Relaxed point defects in Ge4TeSe3 (R3m)

Each is one defect in a periodic cell, named by the atoms that it adds and removes. Nearby atoms may have rearranged, and its site needn't be the most stable one. Unless it was free, the lattice is the bulk crystal's, which may come from another functional.

One Se vacancy (Ge24Se17Te6, charge +2), relaxed in r2SCAN+rVV10:
47
Lattice="0 -9.1858 -3.5674 0 0 10.7022 -11.9327 -2.2964 -3.5674" pbc="T T T"
Te -11.913 -6.922 -4.858
Se -9.939 -10.363 -4.747
Ge -4.025 -9.326 -3.782
Ge -9.872 -5.626 -3.611
Ge -0.174 -9.09 -3.443
Ge -8.165 -9.044 -3.378
Ge -6.111 -5.618 -3.439
Se -1.869 -8.11 -1.691
Se -5.804 -1.305 -1.702
Se -9.855 -8.103 -1.559
Te -7.929 -4.556 -1.376
Se -5.951 -8.066 -1.291
Se -11.886 -4.62 -1.226
Se -3.998 -4.578 -1.171
Ge -0.046 -7.053 -0.085
Ge -7.92 -6.984 -0.124
Ge -11.872 -6.906 -0.107
Ge -5.866 -3.311 -0.059
Ge -9.832 -10.212 -0.014
Ge -6.07 -10.184 0.145
Ge -2.109 -3.337 0.109
Ge -4.157 -6.777 0.154
Ge -10.021 -3.354 0.177
Se -5.819 -5.877 1.913
Te -7.949 -9.175 2.199
Se -1.917 -5.756 2.242
Te -3.948 -2.273 2.188
Se -9.905 -5.84 2.286
Te -11.88 -2.32 2.274
Se -11.929 -9.19 2.414
Se -4.002 -9.132 2.428
Se -7.939 -2.259 2.403
Ge -3.999 -4.77 3.354
Ge -5.883 -7.886 3.54
Ge -1.857 -1.115 3.508
Ge -11.717 -4.686 3.593
Ge -10.026 -7.941 3.734
Ge -2.076 -7.909 3.693
Ge -8.11 -4.467 3.694
Se -9.984 -3.665 5.36
Te -3.923 -6.829 5.786
Se -6.083 -3.495 5.835
Se -7.998 -6.899 5.972
Ge -8.076 -2.461 6.905
Ge -1.87 -5.878 7.324
Ge -4.16 -2.141 7.299
Se -1.991 -1.163 9.395

One Se vacancy (Ge24Se17Te6, charge -2), loosely relaxed in r2SCAN+rVV10:
47
Lattice="0 -9.1858 -3.5674 0 0 10.7022 -11.9327 -2.2964 -3.5674" pbc="T T T"
Te -11.929 -6.875 -4.989
Se -9.756 -10.331 -4.744
Ge -3.994 -9.288 -3.667
Ge -9.795 -5.66 -3.609
Ge -11.82 -9.338 -3.513
Ge -5.991 -5.666 -3.415
Ge -7.973 -9.084 -3.312
Ge -0.138 -8.964 -3.135
Se -9.672 -8.143 -1.606
Se -5.699 -1.241 -1.585
Se -1.698 -8.177 -1.366
Te -7.849 -4.561 -1.398
Se -11.764 -4.586 -1.147
Se -3.931 -4.491 -1.074
Se -5.929 -7.942 -1.021
Ge -9.917 -10.163 -0.057
Ge -8.006 -6.953 -0.069
Ge -5.813 -3.191 -0.045
Ge -9.908 -3.289 0.201
Ge -2.009 -3.22 0.191
Ge -6.14 -10.159 0.269
Ge -4.022 -6.638 0.316
Se -1.831 -5.824 2.089
Te -7.922 -9.186 2.173
Se -3.93 -9.236 2.226
Se -5.618 -5.807 2.173
Te -3.938 -2.223 2.153
Te -11.92 -2.461 2.253
Se -10.432 -5.72 2.415
Se -8.061 -2.317 2.505
Ge -3.641 -4.612 3.25
Ge -5.744 -7.984 3.539
Ge -2.015 -7.924 3.536
Ge -10.164 -7.832 3.698
Ge -8.458 -4.597 3.659
Ge -1.741 -1.291 3.72
Ge -0.153 -4.329 3.913
Ge -2.336 -3.63 5.182
Se -9.673 -3.56 5.636
Te -3.932 -6.898 5.676
Se -5.853 -3.522 5.81
Se -7.868 -6.891 5.987
Se -0.088 -6.863 6.053
Ge -1.952 -5.453 6.962
Ge -7.814 -2.445 7.015
Ge -3.833 -2.357 6.95
Se -1.886 -1.055 9.597

One Se vacancy (Ge24Se17Te6, charge -1, atomic moments summing to 0.6 μB), loosely relaxed in r2SCAN+rVV10:
47
Lattice="0 -9.1858 -3.5674 0 0 10.7022 -11.9327 -2.2964 -3.5674" pbc="T T T"
Te -11.902 -6.863 -4.984
Se -9.759 -10.352 -4.748
Ge -4.011 -9.289 -3.662
Ge -9.771 -5.65 -3.609
Ge -11.816 -9.332 -3.517
Ge -5.959 -5.656 -3.399
Ge -7.96 -9.104 -3.303
Ge -0.118 -8.975 -3.138
Se -9.684 -8.164 -1.605
Se -5.708 -1.245 -1.583
Se -1.708 -8.157 -1.385
Te -7.862 -4.579 -1.396
Se -11.769 -4.596 -1.164
Se -3.926 -4.508 -1.1
Se -5.941 -7.962 -1.033
Ge -9.92 -10.178 -0.062
Ge -8.013 -6.979 -0.053
Ge -5.804 -3.205 -0.052
Ge -9.917 -3.293 0.201
Ge -2.015 -3.224 0.183
Ge -6.146 -10.16 0.264
Ge -4.028 -6.641 0.295
Se -1.854 -5.82 2.08
Te -7.931 -9.205 2.2
Se -3.972 -9.247 2.24
Se -5.64 -5.824 2.151
Te -3.951 -2.234 2.151
Se -10.465 -5.7 2.376
Se -8.072 -2.339 2.481
Ge -3.663 -4.622 3.256
Ge -5.784 -7.984 3.546
Ge -2.069 -7.923 3.49
Ge -8.463 -4.61 3.622
Ge -10.145 -7.803 3.679
Ge -1.731 -1.245 3.667
Ge -0.167 -4.323 3.908
Ge -2.35 -3.596 5.188
Te -3.874 -6.892 5.734
Se -9.608 -3.567 5.66
Te -0.013 -0.138 5.815
Se -5.823 -3.515 5.856
Se -7.836 -6.892 6.029
Se -0.058 -6.862 6.072
Ge -1.903 -5.42 6.951
Ge -7.775 -2.438 7.047
Ge -3.827 -2.336 7.005
Se -1.916 -1.036 9.608

One Se vacancy (Ge24Se17Te6, charge -3, atomic moments summing to 0.6 μB), loosely relaxed in r2SCAN+rVV10:
47
Lattice="0 -9.1858 -3.5674 0 0 10.7022 -11.9327 -2.2964 -3.5674" pbc="T T T"
Se -9.786 -10.35 -4.75
Ge -3.988 -9.277 -3.715
Ge -9.808 -5.667 -3.61
Ge -11.816 -9.327 -3.495
Ge -5.992 -5.666 -3.396
Ge -7.998 -9.084 -3.272
Ge -0.114 -8.979 -3.148
Se -9.667 -8.134 -1.586
Se -5.732 -1.204 -1.597
Se -1.67 -8.195 -1.4
Te -7.857 -4.589 -1.425
Te -0.013 -4.587 -1.429
Se -5.927 -8.066 -1.179
Se -11.789 -4.601 -1.122
Se -3.952 -4.467 -1.071
Ge -9.93 -10.156 -0.092
Ge -5.84 -3.161 -0.055
Ge -7.829 -6.949 -0.028
Ge -6.144 -10.183 0.209
Ge -9.959 -3.284 0.212
Ge -2.048 -3.209 0.211
Ge -4.031 -6.628 0.313
Se -5.79 -5.911 1.943
Te -7.983 -9.237 2.138
Se -1.95 -5.827 2.112
Se -3.959 -9.248 2.196
Te -11.929 -2.468 2.235
Te -3.95 -2.249 2.172
Se -10.292 -5.69 2.456
Se -8.092 -2.333 2.464
Ge -5.811 -7.95 3.423
Ge -2.08 -7.912 3.524
Ge -3.628 -4.571 3.49
Ge -10.161 -7.829 3.734
Ge -8.316 -4.576 3.713
Ge -1.747 -1.247 3.701
Ge -0.106 -4.275 4.056
Ge -2.184 -3.526 5.293
Te -3.964 -6.917 5.627
Se -9.603 -3.572 5.654
Se -5.813 -3.534 5.843
Se -7.895 -6.914 6.013
Se -0.098 -6.859 6.05
Ge -1.963 -5.457 6.944
Ge -3.789 -2.321 6.992
Ge -7.742 -2.418 7.054
Se -1.894 -1.077 9.56

One Te vacancy (Ge24Se18Te5, charge +2), relaxed in r2SCAN+rVV10:
47
Lattice="0 -9.1858 -3.5674 0 0 10.7022 -11.9327 -2.2964 -3.5674" pbc="T T T"
Se -9.891 -10.306 -4.812
Ge -4.029 -9.366 -3.753
Ge -9.868 -5.634 -3.593
Ge -6.125 -5.656 -3.458
Ge -8.044 -9.098 -3.353
Ge -0.148 -9.129 -3.413
Se -1.734 -8.199 -1.691
Se -5.767 -1.306 -1.702
Se -9.615 -8.182 -1.587
Te -0.06 -4.581 -1.474
Te -7.971 -4.577 -1.399
Se -5.816 -8.01 -1.271
Se -11.93 -4.56 -1.102
Se -4.015 -4.514 -1.096
Ge -9.865 -10.239 -0.134
Ge -0.016 -7.087 -0.123
Ge -7.82 -7.016 -0.128
Ge -5.889 -3.24 -0.044
Ge -6.059 -10.175 0.092
Ge -9.971 -3.339 0.093
Ge -4.035 -6.736 0.189
Ge -2.108 -3.35 0.223
Se -5.745 -5.887 1.868
Te -8.231 -9.277 1.992
Se -4.205 -9.217 2.313
Te -3.858 -2.207 2.325
Se -9.953 -5.807 2.421
Se -1.974 -5.712 2.413
Se -7.995 -2.351 2.423
Ge -6.016 -7.901 3.385
Ge -4.03 -4.717 3.448
Ge -11.922 -4.721 3.465
Ge -2.22 -7.915 3.624
Ge -1.783 -0.904 3.593
Ge -10.134 -8.014 3.665
Ge -8.052 -4.501 3.791
Ge -0.099 -4.461 3.824
Te -3.951 -7.016 5.544
Se -9.654 -3.645 5.554
Se -1.735 -3.61 5.579
Se -5.928 -3.522 5.87
Se -8.009 -6.914 6.011
Se -0.121 -6.915 5.952
Ge -7.918 -2.428 6.977
Ge -1.96 -5.664 7.057
Ge -4.131 -2.19 7.273
Se -1.994 -1.224 9.509

One Te vacancy (Ge24Se18Te5, charge -2), relaxed in r2SCAN+rVV10:
47
Lattice="0 -9.1858 -3.5674 0 0 10.7022 -11.9327 -2.2964 -3.5674" pbc="T T T"
Se -9.955 -10.371 -4.833
Ge -4.001 -9.3 -3.651
Ge -9.747 -5.714 -3.671
Ge -8.071 -9.152 -3.534
Ge -0.053 -8.926 -3.343
Ge -6.069 -5.549 -3.07
Se -9.72 -8.326 -1.805
Se -1.732 -8.243 -1.655
Te -0.075 -4.296 -1.669
Se -5.589 -1.394 -1.654
Te -8.089 -4.71 -1.409
Se -6.089 -8.202 -1.179
Se -4.193 -4.781 -1.231
Ge -10.291 -10.537 -0.723
Ge -8.112 -7.137 -0.191
Ge -0.035 -7.132 -0.013
Ge -5.858 -3.375 -0.014
Ge -4.236 -6.908 0.127
Ge -6.157 -10.284 0.342
Ge -2.075 -3.241 0.357
Ge -10.788 -2.605 0.655
Se -5.862 -6.024 1.827
Se -0.175 -2.546 1.987
Te -3.994 -2.325 2.105
Te -7.964 -9.273 2.188
Se -2.151 -5.76 2.305
Se -3.949 -9.237 2.393
Se -9.84 -5.597 2.389
Se -11.878 -9.04 2.492
Se -7.968 -2.307 2.558
Ge -4.213 -4.71 3.305
Ge -5.87 -7.99 3.503
Ge -0.188 -4.558 3.519
Ge -1.286 -0.918 3.573
Ge -2.06 -7.926 3.688
Ge -9.973 -7.703 3.834
Ge -7.993 -4.472 3.853
Se -1.637 -3.499 5.297
Te -3.732 -7.008 5.572
Se -9.545 -3.599 5.634
Se -7.918 -7.003 5.887
Se -5.792 -3.501 6.078
Ge -1.835 -5.428 6.961
Ge -0.019 -2.378 7.005
Ge -7.818 -2.445 7.129
Ge -3.909 -2.189 7.351
Se -1.959 -1.101 9.645

One Te vacancy (Ge24Se18Te5, charge +1, atomic moments summing to 0.5 μB), relaxed in r2SCAN+rVV10:
47
Lattice="0 -9.1858 -3.5674 0 0 10.7022 -11.9327 -2.2964 -3.5674" pbc="T T T"
Se -9.841 -10.34 -4.822
Ge -4.068 -9.354 -3.769
Ge -11.867 -9.456 -3.595
Ge -9.897 -5.62 -3.612
Ge -8.018 -9.103 -3.373
Ge -0.134 -9.106 -3.38
Ge -6.147 -5.643 -3.396
Se -5.778 -1.321 -1.749
Se -9.595 -8.203 -1.613
Se -1.686 -8.21 -1.626
Te -0.061 -4.552 -1.496
Te -7.991 -4.576 -1.381
Se -5.803 -8.039 -1.272
Se -11.921 -4.566 -1.095
Se -4.028 -4.506 -1.093
Ge -9.906 -10.254 -0.17
Ge -7.8 -7.018 -0.14
Ge -5.916 -3.242 -0.054
Ge -6.094 -10.204 0.089
Ge -4.03 -6.733 0.181
Ge -2.112 -3.334 0.228
Ge -10.093 -3.239 0.207
Se -5.764 -5.907 1.834
Te -8.219 -9.278 1.985
Se -4.217 -9.214 2.307
Te -3.856 -2.213 2.308
Se -9.948 -5.804 2.383
Se -1.985 -5.734 2.389
Se -8.036 -2.364 2.396
Ge -6.041 -7.907 3.379
Ge -4.043 -4.723 3.415
Ge -11.925 -4.692 3.464
Ge -2.221 -7.945 3.614
Ge -10.106 -7.966 3.707
Ge -1.735 -0.922 3.651
Ge -8.065 -4.53 3.751
Ge -0.092 -4.471 3.812
Te -3.933 -7.012 5.54
Se -9.632 -3.649 5.519
Se -1.727 -3.606 5.532
Se -5.897 -3.538 5.863
Se -8.016 -6.899 6.029
Se -0.111 -6.887 6.008
Ge -7.88 -2.428 6.953
Ge -1.966 -5.622 7.064
Ge -4.122 -2.197 7.254
Se -2.006 -1.189 9.548

One Te vacancy (Ge24Se18Te5, charge -3, atomic moments summing to 0.5 μB), loosely relaxed in r2SCAN+rVV10:
47
Lattice="0 -9.1858 -3.5674 0 0 10.7022 -11.9327 -2.2964 -3.5674" pbc="T T T"
Se -9.921 -10.293 -5.151
Ge -11.889 -9.575 -3.748
Ge -3.873 -9.314 -3.697
Ge -8.134 -9.183 -3.705
Ge -9.778 -5.671 -3.705
Ge -0.042 -8.859 -3.441
Ge -6.131 -5.598 -3.074
Se -9.831 -8.327 -2.043
Se -1.769 -8.176 -1.785
Se -5.562 -1.438 -1.645
Te -0.042 -4.569 -1.476
Te -8.173 -4.74 -1.401
Se -4.278 -4.842 -1.169
Se -6.226 -8.149 -1.09
Ge -10.361 -10.414 -0.65
Ge -8.4 -7.191 -0.249
Ge -5.91 -3.386 0.003
Ge -4.286 -6.974 0.178
Ge -2.097 -3.276 0.296
Ge -6.206 -10.254 0.363
Ge -11.186 -2.719 1.012
Se -0.211 -2.488 1.928
Te -4.057 -2.399 2.047
Se -5.667 -6.055 2.054
Te -7.829 -9.221 2.27
Se -1.859 -5.843 2.349
Se -3.749 -9.317 2.492
Se -11.926 -8.949 2.463
Se -9.844 -5.594 2.478
Se -8.08 -2.207 2.569
Ge -11.889 -4.227 2.924
Ge -3.902 -4.754 3.379
Ge -1.551 -0.96 3.428
Ge -0.016 -4.453 3.519
Ge -5.644 -8.084 3.649
Ge -8.044 -4.423 3.822
Ge -1.952 -7.895 3.908
Ge -9.975 -7.796 4.008
Se -1.584 -3.476 5.255
Se -9.578 -3.537 5.612
Te -3.758 -6.942 5.687
Se -7.903 -6.936 5.846
Se -5.812 -3.582 6.112
Ge -1.772 -5.285 7.09
Ge -7.837 -2.446 7.137
Ge -3.858 -2.294 7.4
Se -1.936 -1.206 9.527

One Ge vacancy (Ge23Se18Te6, charge -2), relaxed in r2SCAN+rVV10:
47
Lattice="0 -9.1858 -3.5674 0 0 10.7022 -11.9327 -2.2964 -3.5674" pbc="T T T"
Se -9.929 -10.301 -4.611
Ge -4.208 -9.524 -4.034
Ge -10.018 -5.633 -3.708
Ge -6.224 -5.703 -3.459
Ge -8.096 -9.106 -3.281
Te -0.052 -4.706 -1.557
Se -9.577 -8.132 -1.449
Te -7.97 -4.624 -1.378
Se -5.725 -8.039 -1.163
Se -3.973 -4.629 -1.172
Se -1.872 -7.986 -1.143
Se -11.886 -4.457 -1.082
Ge -5.921 -3.312 -0.164
Ge -2.124 -3.295 -0.058
Ge -9.732 -10.211 0.027
Ge -7.716 -6.984 -0.011
Ge -0.014 -6.909 0.106
Ge -5.923 -10.206 0.156
Ge -3.919 -6.752 0.316
Ge -10.052 -3.286 0.269
Se -5.863 -5.717 2.057
Te -3.809 -2.177 2.136
Se -11.899 -9.318 2.179
Te -7.869 -9.249 2.159
Se -9.958 -5.904 2.181
Se -1.962 -5.678 2.303
Te -11.879 -2.315 2.283
Se -3.976 -9.058 2.375
Se -7.861 -2.326 2.46
Ge -3.983 -4.592 3.408
Ge -10.155 -8.082 3.508
Ge -5.863 -7.787 3.52
Ge -11.855 -4.784 3.463
Ge -2.05 -7.781 3.72
Ge -1.802 -0.943 3.731
Ge -8.113 -4.485 3.789
Ge -0.056 -4.388 3.894
Se -9.985 -3.671 5.404
Se -1.837 -3.649 5.622
Te -4.012 -6.964 5.724
Se -6.166 -3.7 5.686
Se -8.101 -6.957 6.003
Ge -8.021 -2.54 6.879
Ge -1.746 -5.82 6.992
Ge -4.071 -2.097 7.204
Se -6.035 -1.441 8.734
Se -2.24 -1.333 9.036

One interstitial Ge atom (Ge25Se18Te6, charge +2), loosely relaxed in r2SCAN+rVV10:
49
Lattice="0 -9.1858 -3.5674 0 0 10.7022 -11.9327 -2.2964 -3.5674" pbc="T T T"
Te -11.837 -6.826 -4.965
Se -9.854 -10.406 -4.883
Ge -11.855 -9.256 -3.733
Ge -3.756 -9.214 -3.657
Ge -9.781 -5.656 -3.511
Ge -8.039 -9.091 -3.433
Ge -0.049 -8.919 -3.32
Ge -6.074 -5.885 -3.108
Se -9.788 -8.271 -1.759
Se -1.741 -8.126 -1.642
Se -5.557 -1.212 -1.531
Se -5.965 -8.18 -1.385
Te -7.976 -4.637 -1.294
Se -3.989 -4.581 -1.134
Ge -7.959 -7.145 -0.264
Ge -10.105 -10.188 -0.097
Ge -6.454 -10.357 0
Ge -5.805 -3.276 -0.029
Ge -4.06 -6.81 0.086
Ge -10.127 -3.343 0.055
Ge -2.024 -3.234 0.103
Se -5.757 -6.009 1.764
Se -1.836 -5.94 1.945
Te -3.954 -2.301 2.039
Te -7.94 -9.274 2.059
Se -0.079 -2.315 2.238
Se -9.969 -5.804 2.297
Se -8.35 -2.342 2.271
Se -4.002 -9.176 2.442
Ge -3.877 -4.792 3.097
Ge -1.888 -1.021 3.418
Ge -5.894 -7.908 3.483
Ge -0.16 -4.535 3.513
Ge -2.09 -7.899 3.609
Ge -10.12 -7.908 3.757
Ge -8.37 -4.39 3.754
Ge -5.921 -3.611 4.155
Se -1.926 -3.675 5.13
Se -9.693 -3.544 5.642
Te -4.023 -6.828 5.734
Te -0.135 -0.084 5.653
Se -7.9 -6.863 6.028
Se -0.077 -6.756 6.045
Se -5.859 -3.463 6.531
Ge -0.234 -2.578 6.771
Ge -2.028 -5.455 6.991
Ge -8.029 -2.329 7.146
Ge -3.807 -1.997 7.565
Se -1.757 -1.102 9.427

One interstitial Ge atom (Ge25Se18Te6, charge +1, atomic moments summing to 0.6 μB), loosely relaxed in r2SCAN+rVV10:
49
Lattice="0 -9.1858 -3.5674 0 0 10.7022 -11.9327 -2.2964 -3.5674" pbc="T T T"
Se -9.877 -10.404 -4.887
Te -11.81 -6.792 -4.947
Ge -11.884 -9.233 -3.734
Ge -3.774 -9.188 -3.635
Ge -9.739 -5.638 -3.502
Ge -8.029 -9.066 -3.427
Ge -0.07 -8.899 -3.332
Ge -6.016 -5.912 -3.041
Se -9.783 -8.245 -1.77
Se -1.772 -8.104 -1.656
Se -5.934 -8.173 -1.471
Se -5.568 -1.198 -1.531
Te -7.958 -4.66 -1.262
Se -3.981 -4.593 -1.155
Ge -7.89 -7.188 -0.271
Ge -10.031 -10.164 -0.124
Ge -4.086 -6.844 0.047
Ge -10.109 -3.341 0.047
Ge -5.799 -3.293 -0.041
Ge -2.02 -3.236 0.091
Se -5.772 -6.02 1.732
Se -1.837 -5.945 1.912
Te -3.966 -2.294 2.023
Te -7.922 -9.283 2.088
Se -8.285 -2.325 2.246
Se -0.07 -2.286 2.224
Se -10 -5.773 2.326
Se -3.996 -9.176 2.433
Ge -3.923 -4.804 3.1
Ge -1.898 -1.008 3.406
Ge -5.906 -7.905 3.481
Ge -0.175 -4.53 3.479
Ge -2.078 -7.89 3.58
Ge -6.294 -1.373 3.611
Ge -10.091 -7.911 3.765
Ge -8.472 -4.313 3.776
Ge -6.024 -3.862 4.258
Se -1.946 -3.669 5.076
Te -0.1 -0.066 5.644
Te -4.01 -6.799 5.735
Se -9.759 -3.489 5.694
Se -7.855 -6.835 6.034
Se -0.053 -6.729 6.029
Se -5.912 -3.489 6.588
Ge -0.292 -2.562 6.767
Ge -2.012 -5.429 6.96
Ge -8.072 -2.299 7.219
Ge -3.837 -1.998 7.551
Se -1.78 -1.091 9.431

Se in place of one Ge atom (Ge23Se19Te6, charge +2), relaxed in r2SCAN+rVV10:
48
Lattice="0 -9.1858 -3.5674 0 0 10.7022 -11.9327 -2.2964 -3.5674" pbc="T T T"
Se -9.939 -10.47 -4.833
Ge -4.018 -9.254 -3.805
Ge -11.902 -9.342 -3.74
Ge -9.855 -5.69 -3.731
Ge -8.153 -9.162 -3.414
Ge -0.11 -9.031 -3.378
Ge -6.145 -5.503 -3.404
Se -9.785 -8.22 -1.678
Se -1.764 -8.207 -1.595
Se -4.401 -4.965 -1.608
Se -5.782 -1.355 -1.608
Te -8.126 -4.668 -1.47
Te -0.125 -4.595 -1.429
Se -6.003 -8.185 -1.242
Ge -8.029 -7.096 -0.219
Ge -5.896 -3.516 -0.221
Ge -9.884 -10.207 -0.071
Ge -4.178 -6.897 0.053
Ge -6.202 -10.262 0.233
Ge -10.155 -3.349 0.246
Se -2.438 -3.034 0.158
Se -5.732 -5.916 1.879
Te -3.93 -2.342 2.053
Te -7.931 -9.203 2.159
Te -0.058 -9.157 2.195
Se -11.865 -9.194 2.431
Se -9.776 -5.716 2.407
Se -1.891 -5.744 2.365
Se -7.988 -2.313 2.431
Se -3.938 -9.171 2.493
Se -0.023 -2.307 2.496
Ge -3.93 -4.839 3.296
Ge -5.847 -7.894 3.482
Ge -11.808 -4.704 3.472
Ge -1.854 -1.025 3.563
Ge -7.978 -4.459 3.813
Ge -0.1 -4.493 3.823
Ge -2.139 -7.953 3.884
Ge -10.043 -7.799 3.892
Se -9.616 -3.587 5.549
Se -1.679 -3.569 5.597
Te -4.031 -6.773 5.684
Se -8.128 -7.084 5.87
Se -5.779 -3.376 5.972
Ge -7.833 -2.399 7.036
Ge -1.756 -5.625 7.07
Ge -4 -2.135 7.436
Se -1.981 -0.79 9.287

Te in place of one Ge atom (Ge23Se18Te7, charge +2), loosely relaxed in r2SCAN+rVV10:
48
Lattice="0 -9.1858 -3.5674 0 0 10.7022 -11.9327 -2.2964 -3.5674" pbc="T T T"
Se -9.929 -10.449 -4.801
Ge -3.981 -9.279 -3.779
Ge -11.905 -9.348 -3.726
Ge -9.867 -5.667 -3.712
Ge -8.146 -9.135 -3.385
Ge -0.068 -9.011 -3.354
Ge -6.176 -5.52 -3.396
Se -9.783 -8.209 -1.662
Se -1.746 -8.193 -1.614
Se -4.414 -4.965 -1.572
Se -5.759 -1.349 -1.595
Te -8.141 -4.66 -1.48
Te -0.063 -4.618 -1.498
Se -5.987 -8.197 -1.242
Ge -8.002 -7.078 -0.221
Ge -5.941 -3.508 -0.207
Ge -9.885 -10.2 -0.053
Ge -4.185 -6.915 0.071
Te -2.285 -3.248 0.103
Ge -6.2 -10.273 0.224
Ge -10.159 -3.338 0.26
Se -5.731 -5.923 1.858
Te -4.035 -2.294 2.084
Te -7.939 -9.189 2.166
Te -0.074 -9.143 2.179
Se -11.889 -9.183 2.41
Se -9.757 -5.728 2.353
Se -1.908 -5.738 2.404
Se -8.006 -2.307 2.42
Se -3.961 -9.158 2.498
Se -0.032 -2.279 2.494
Ge -3.978 -4.798 3.315
Ge -11.798 -4.713 3.437
Ge -5.861 -7.884 3.491
Ge -1.891 -1.01 3.549
Ge -10.014 -7.831 3.778
Ge -7.973 -4.46 3.79
Ge -0.118 -4.464 3.82
Ge -2.156 -7.914 3.889
Se -9.601 -3.599 5.534
Se -1.693 -3.559 5.588
Te -4.034 -6.782 5.709
Se -8.112 -7.035 5.904
Se -5.792 -3.397 5.977
Ge -7.833 -2.397 7.04
Ge -1.789 -5.616 7.069
Ge -4.016 -2.132 7.42
Se -1.908 -0.877 9.341

Te in place of one Ge atom (Ge23Se18Te7, charge +1, atomic moments summing to 0.6 μB), relaxed in r2SCAN+rVV10:
48
Lattice="0 -9.1858 -3.5674 0 0 10.7022 -11.9327 -2.2964 -3.5674" pbc="T T T"
Se -10.018 -10.437 -4.768
Ge -3.826 -9.359 -3.832
Ge -9.868 -5.666 -3.702
Ge -0.12 -9.081 -3.485
Ge -8.196 -9.164 -3.38
Ge -6.176 -5.505 -3.429
Se -1.822 -8.286 -1.733
Se -9.757 -8.206 -1.622
Se -4.427 -4.912 -1.621
Se -5.736 -1.33 -1.61
Te -8.158 -4.636 -1.501
Te -0.083 -4.641 -1.493
Se -5.95 -8.174 -1.255
Ge -0.135 -7.103 -0.214
Ge -7.951 -7.05 -0.208
Ge -5.948 -3.465 -0.224
Ge -9.842 -10.203 -0.015
Ge -4.146 -6.858 0.034
Te -2.295 -3.43 0.192
Ge -6.17 -10.238 0.253
Ge -10.204 -3.344 0.273
Se -5.689 -5.894 1.837
Te -4.069 -2.305 2.14
Te -7.944 -9.167 2.179
Te -0.024 -9.132 2.216
Se -9.773 -5.708 2.411
Se -1.877 -5.733 2.417
Se -3.936 -9.1 2.504
Se -7.966 -2.298 2.456
Se -0.077 -2.284 2.499
Ge -3.943 -4.807 3.372
Ge -5.833 -7.835 3.483
Ge -11.848 -4.68 3.467
Ge -1.963 -1.029 3.537
Ge -10.024 -7.824 3.81
Ge -7.96 -4.466 3.805
Ge -0.127 -4.479 3.831
Ge -2.063 -7.891 3.959
Se -9.554 -3.59 5.558
Se -1.711 -3.555 5.605
Te -4.062 -6.822 5.764
Se -8.163 -7.069 5.9
Se -0.002 -6.879 5.968
Se -5.776 -3.372 5.957
Ge -1.842 -5.631 7.077
Ge -7.774 -2.368 7.064
Ge -3.984 -2.073 7.402
Se -1.849 -0.902 9.135

Ge in place of one Se atom (Ge25Se17Te6, charge -2), loosely relaxed in r2SCAN+rVV10:
48
Lattice="0 -9.1858 -3.5674 0 0 10.7022 -11.9327 -2.2964 -3.5674" pbc="T T T"
Se -9.87 -10.364 -4.791
Ge -11.931 -9.332 -3.773
Ge -3.998 -9.332 -3.755
Ge -9.857 -5.669 -3.644
Ge -0.161 -9.064 -3.35
Ge -6.097 -5.637 -3.367
Ge -8.063 -9.085 -3.306
Se -9.742 -8.17 -1.579
Se -1.745 -8.234 -1.627
Se -5.811 -1.253 -1.585
Te -7.958 -4.612 -1.47
Te -0.037 -4.607 -1.506
Se -5.922 -8.091 -1.213
Se -11.93 -4.638 -1.187
Se -4.025 -4.561 -1.137
Ge -9.857 -10.215 -0.06
Ge -7.909 -7.011 -0.146
Ge -5.904 -3.256 -0.08
Ge -6.122 -10.211 0.182
Ge -10.12 -3.33 0.163
Ge -2.127 -3.311 0.159
Ge -4.077 -6.704 0.267
Se -5.7 -5.905 1.964
Te -7.965 -9.231 2.103
Te -3.975 -2.3 2.097
Se -3.987 -9.248 2.334
Se -9.961 -5.788 2.338
Se -1.916 -5.828 2.293
Se -8.004 -2.338 2.431
Ge -5.828 -7.944 3.47
Ge -1.868 -1.173 3.535
Ge -3.68 -4.578 3.554
Ge -10.158 -7.933 3.727
Ge -2.151 -7.93 3.707
Ge -8.133 -4.526 3.76
Ge -0.34 -4.359 3.967
Se -9.665 -3.616 5.531
Ge -2.103 -3.46 5.499
Te -4.001 -6.935 5.654
Te -0.006 -0.015 5.677
Se -5.873 -3.515 5.895
Se -7.965 -6.926 6.008
Se -0.072 -6.897 5.953
Ge -0.159 -2.482 6.837
Ge -1.958 -5.559 6.951
Ge -7.859 -2.427 6.988
Ge -3.927 -2.29 7.159
Se -1.961 -1.203 9.455

Ge in place of one Te atom (Ge25Se18Te5, charge -2), relaxed in r2SCAN+rVV10:
48
Lattice="0 -9.1858 -3.5674 0 0 10.7022 -11.9327 -2.2964 -3.5674" pbc="T T T"
Se -9.895 -10.362 -4.778
Ge -11.907 -9.387 -3.655
Ge -3.989 -9.309 -3.741
Ge -9.863 -5.622 -3.637
Ge -8.111 -9.074 -3.37
Ge -0.125 -9.045 -3.344
Ge -6.082 -5.613 -3.307
Se -9.738 -8.211 -1.671
Se -5.74 -1.311 -1.683
Se -1.747 -8.177 -1.632
Te -7.995 -4.59 -1.355
Te -0.009 -4.591 -1.415
Se -5.916 -8.111 -1.245
Se -4.01 -4.59 -1.115
Ge -10.054 -10.341 -0.238
Ge -7.935 -7.042 -0.18
Ge -5.889 -3.324 -0.034
Ge -6.156 -10.245 0.171
Ge -4.117 -6.789 0.186
Ge -2.102 -3.265 0.208
Ge -10.298 -3.209 0.378
Se -5.749 -5.939 1.888
Ge -0.079 -9.169 2.03
Te -7.998 -9.215 2.113
Te -3.952 -2.309 2.206
Se -9.931 -5.757 2.336
Se -1.919 -5.804 2.263
Se -4.002 -9.224 2.381
Se -8.037 -2.332 2.383
Se -0.054 -2.322 2.409
Ge -3.935 -4.761 3.378
Ge -1.913 -8.051 3.528
Ge -5.881 -7.969 3.488
Ge -1.756 -0.961 3.62
Ge -8.13 -4.504 3.733
Ge -0.157 -4.473 3.742
Ge -10.132 -7.907 3.786
Se -1.779 -3.593 5.446
Se -9.714 -3.603 5.465
Te -3.988 -6.894 5.733
Se -5.891 -3.485 5.918
Se -7.965 -6.871 6.025
Se -0.051 -6.889 5.997
Ge -0.019 -2.231 6.814
Ge -7.928 -2.435 6.946
Ge -1.913 -5.604 7.073
Ge -4.096 -2.199 7.33
Se -1.93 -1.148 9.487
